Relaxed crystal structures

Li4CoTeO6 (C2), relaxed in r2SCAN+U:
{"group": "C2", "cell": {"a": 5.187, "b": 8.948, "c": 5.132, "beta": 110.38}, "sites": [["Li", "2a", 0, 0, 0], ["Li", "2a", 0, 0.3251, 0], ["Li", "2a", 0, 0.6633, 0], ["Li", "2b", 0, 0.1622, 0.5], ["Co", "2b", 0, 0.8298, 0.5], ["Te", "2b", 0, 0.4965, 0.5], ["O", "4c", 0.2259, 0.6507, 0.7367], ["O", "4c", 0.2291, 0.4949, 0.2745], ["O", "4c", 0.2341, 0.3442, 0.734]]}

LiCoFeO3 (C2/m), relaxed in r2SCAN+U:
{"group": "C2/m", "cell": {"a": 5.099, "b": 8.948, "c": 5.097, "beta": 108.46}, "sites": [["Li", "2b", 0, 0.5, 0], ["Li", "2c", 0, 0, 0.5], ["Fe", "4g", 0, 0.1639, 0], ["Co", "4h", 0, 0.3384, 0.5], ["O", "4i", 0.2359, 0, 0.2411], ["O", "8j", 0.2504, 0.3239, 0.2405]]}

La2CoRhO6 (C2/m), relaxed in r2SCAN+U:
{"group": "C2/m", "cell": {"a": 9.663, "b": 5.517, "c": 5.629, "beta": 124.7}, "sites": [["La", "4i", 0.2484, 0, 0.7396], ["Co", "2a", 0, 0, 0], ["Rh", "2d", 0, 0.5, 0.5], ["O", "4i", 0.2513, 0, 0.1607], ["O", "8j", 0.0515, 0.2513, 0.308]]}

Li3Co2RuO6 (C2), relaxed in r2SCAN+U:
{"group": "C2", "cell": {"a": 5.053, "b": 8.997, "c": 5.045, "beta": 108.22}, "sites": [["Co", "2a", 0, 0, 0], ["Li", "2a", 0, 0.3266, 0], ["Li", "2a", 0, 0.6594, 0], ["Li", "2b", 0, 0.1644, 0.5], ["Co", "2b", 0, 0.8263, 0.5], ["Ru", "2b", 0, 0.4944, 0.5], ["O", "4c", 0.2321, 0.6514, 0.7355], ["O", "4c", 0.2425, 0.4944, 0.2618], ["O", "4c", 0.2354, 0.3401, 0.7405]]}

CoRuO3 (R-3), relaxed in r2SCAN+U:
{"group": "R-3", "cell": {"a": 5.051, "c": 14.136}, "sites": [["Co", "6c", 0, 0, 0.3556], ["Ru", "6c", 0, 0, 0.1574], ["O", "18f", 0.315, 0.0088, 0.2479]]}

Co2FeSbO6 (R3), relaxed in r2SCAN+U:
{"group": "R3", "cell": {"a": 5.184, "c": 13.778}, "sites": [["Sb", "3a", 0, 0, 0], ["Fe", "3a", 0, 0, 0.5062], ["Co", "3a", 0, 0, 0.2933], ["Co", "3a", 0, 0, 0.7877], ["O", "9b", 0.0407, 0.3491, 0.0698], ["O", "9b", 0.643, 0.957, 0.5721]]}
